Relaxed surfaces of CaLi2Al2MgN4 (P-1)

Miller indices refer to the conventional cell with roughly a = 5.7 Å, b = 6.7 Å, c = 5.8 Å, alpha = 89.5°, beta = 90.2°, gamma = 91.5°. A slab's termination, or an adsorbate's site, needn't be the most stable one. Unless it was free, the lattice is the bulk crystal's, which may come from another functional.

A (100) slab (8 Al, 4 Ca, 8 Li, 4 Mg and 16 N atoms), relaxed in r2SCAN:
40
Lattice="5.7643 0 0 0.0823 6.7216 0 0 0 26.5655" pbc="T T F"
Ca 4.65 5.936 7.739
Li 4.512 2.35 8.431
N 3.43 0.697 9.11
N 3.619 4.266 9.072
N 0.657 5.679 9.111
Mg 2.281 2.497 9.214
N 0.335 2.519 9.346
Al 2.461 5.809 9.541
Li 5.576 0.677 9.669
Al 5.484 4.208 9.721
Al 3.484 0.859 11.101
Al 0.472 2.39 11.235
Mg 3.389 3.995 11.33
Li 0.647 5.859 11.261
N 2.674 5.942 11.498
N 2.333 2.284 11.598
N 5.445 4.058 11.679
N 5.239 0.905 11.846
Li 1.22 4.111 13.18
Ca 1.477 0.659 13.312
Ca 4.474 5.785 13.253
Li 4.731 2.333 13.386
N 0.712 5.539 14.719
N 0.506 2.386 14.887
N 3.618 4.16 14.967
N 3.278 0.502 15.067
Mg 2.562 2.449 15.236
Li 5.304 0.585 15.304
Al 5.479 4.054 15.33
Al 2.467 5.585 15.464
Al 0.467 2.236 16.845
Li 0.375 5.767 16.896
Al 3.49 0.635 17.024
N 5.616 3.925 17.219
Mg 3.67 3.947 17.351
N 5.294 0.765 17.455
N 2.332 2.178 17.493
N 2.521 5.747 17.455
Li 1.439 4.094 18.134
Ca 1.301 0.508 18.827

A (100) slab (8 Al, 4 Ca, 8 Li, 4 Mg and 16 N atoms), relaxed in r2SCAN:
40
Lattice="5.7643 0 0 0.0823 6.7216 0 0 0 25.0365" pbc="T T F"
Li 0.601 5.956 7.332
Mg 3.366 4.202 7.525
Al 3.323 0.979 7.646
Al 0.37 2.626 7.66
N 2.221 2.467 7.763
N 2.59 6.084 8.038
N 5.136 1.101 8.06
N 5.371 4.215 8.052
Li 1.286 4.533 9.349
Ca 4.462 5.858 9.577
Ca 1.325 0.761 9.684
Li 4.655 2.604 9.865
N 0.706 5.675 11.122
N 3.254 0.679 11.317
N 0.407 2.504 11.325
N 3.606 4.269 11.286
Mg 2.445 2.595 11.507
Li 5.275 0.69 11.722
Al 5.464 4.207 11.753
Al 2.505 5.742 11.766
Al 3.393 0.841 13.27
Al 0.435 2.376 13.284
Li 0.624 5.893 13.314
Mg 3.454 3.987 13.53
N 5.492 4.078 13.711
N 2.645 5.904 13.72
N 2.293 2.313 13.75
N 5.193 0.908 13.915
Li 1.244 3.979 15.171
Ca 4.574 5.822 15.352
Ca 1.437 0.725 15.46
Li 4.613 2.05 15.687
N 3.308 0.499 16.999
N 0.528 2.368 16.985
N 0.762 5.482 16.977
N 3.678 4.116 17.274
Al 5.529 3.957 17.377
Al 2.576 5.604 17.39
Mg 2.533 2.381 17.511
Li 5.298 0.627 17.705

A (22-1) slab (24 Al, 12 Ca, 24 Li, 12 Mg and 48 N atoms), relaxed in r2SCAN:
120
Lattice="8.9556 0 0 3.7674 12.3724 0 0 0 27.1311" pbc="T T F"
Ca 6.606 9.833 7.503
Li 6.54 2.762 7.623
Li 8.629 3.57 7.743
N 5.57 7.822 7.819
Mg 12.02 12.16 7.75
Al 5.651 5.995 7.956
N 4.465 10.664 7.988
N 8.25 1.753 8.145
N 6.986 4.738 8.055
Al 4.056 8.851 8.068
N 10.404 11.814 9.142
N 4.409 5.285 9.175
N 2.768 8.329 9.197
Li 9.77 8.288 9.288
N 5.452 2.32 9.423
Ca 3.187 3.162 9.392
Ca 4.401 0.118 9.472
Al 7.005 1.244 9.517
Mg 8.393 5.345 9.466
Li 2.539 6.306 9.509
Al 9.434 1.928 9.614
Al 5.913 4.136 9.568
Li 6.946 8.204 9.558
Al 5.341 11.347 9.599
N 1.991 0.815 9.72
Li 4.648 7.263 9.686
Mg 11.628 10.36 9.737
N 6.935 10.271 9.811
N 9.801 3.825 9.929
N 8.438 7.187 10.197
N 8.111 1.446 11.026
N 6.723 4.786 11.143
N 4.311 10.617 11.065
N 5.557 7.713 11.383
Al 5.883 9.579 11.382
Mg 8.432 10.501 11.406
Li 0.737 0.284 11.483
Li 2.911 1.237 11.526
Li 5.202 2.071 11.52
Mg 8.176 3.42 11.469
Al 7.099 6.625 11.475
Al 1.69 4.352 11.601
Ca 3.199 8.426 11.645
Ca 4.414 5.47 11.665
Al 9.494 7.342 11.719
Li 10.776 12.113 11.656
N 2.057 6.208 11.795
N 3.251 3.257 11.954
N 4.701 0.14 12.093
N 9.851 9.185 12.106
N 6.743 10.17 12.943
N 9.523 3.662 13.037
N 8.125 6.819 13.04
N 1.766 0.702 13.296
Al 2.106 2.57 13.411
Al 7.088 11.978 13.357
Li 7.248 4.929 13.529
Li 9.781 5.683 13.467
Mg 8.162 8.827 13.488
Ca 8.337 1.494 13.562
Mg 4.561 3.545 13.643
Li 5.475 7.444 13.602
Ca 4.386 10.878 13.569
Li 2.942 6.69 13.664
Al 10.617 9.802 13.72
Al 5.635 0.395 13.774
N 10.957 11.67 13.835
N 4.598 5.553 14.091
N 3.2 8.71 14.094
N 5.98 2.202 14.188
N 2.872 3.187 15.025
N 8.022 12.232 15.038
N 9.472 9.115 15.178
N 10.666 6.164 15.336
Al 3.229 5.03 15.412
Li 1.947 0.26 15.475
Ca 9.524 3.947 15.486
Ca 8.309 6.902 15.466
Al 11.033 8.021 15.53
Li 7.521 10.302 15.611
Li 9.812 11.136 15.605
Li 11.986 12.088 15.648
Mg 4.291 1.872 15.725
Al 6.84 2.793 15.749
N 7.166 4.66 15.748
Al 5.624 5.747 15.656
Mg 4.547 8.952 15.662
N 6 7.586 15.988
N 8.412 1.755 16.066
N 4.612 10.927 16.105
N 4.285 5.185 16.934
N 2.922 8.548 17.202
N 5.788 2.101 17.32
Mg 1.095 2.012 17.394
Li 8.075 5.109 17.445
N 10.732 11.557 17.411
Al 7.381 1.026 17.532
Al 3.289 10.444 17.517
Li 5.777 4.168 17.573
Li 10.184 6.067 17.622
Al 6.81 8.236 17.563
Al 5.718 11.129 17.614
Mg 4.33 7.027 17.665
Ca 9.536 9.21 17.74
N 7.271 10.053 17.708
Ca 8.322 12.254 17.659
Li 2.953 4.084 17.843
N 9.955 4.044 17.934
N 2.319 0.558 17.989
N 8.314 7.087 17.956
N 4.473 10.619 18.986
N 8.258 1.708 19.144
Al 8.667 3.522 19.064
N 5.737 7.634 19.076
Al 7.072 6.378 19.175
N 7.153 4.551 19.312
Mg 0.703 0.212 19.381
Li 4.094 8.802 19.388
Li 6.183 9.61 19.508
Ca 6.117 2.54 19.628
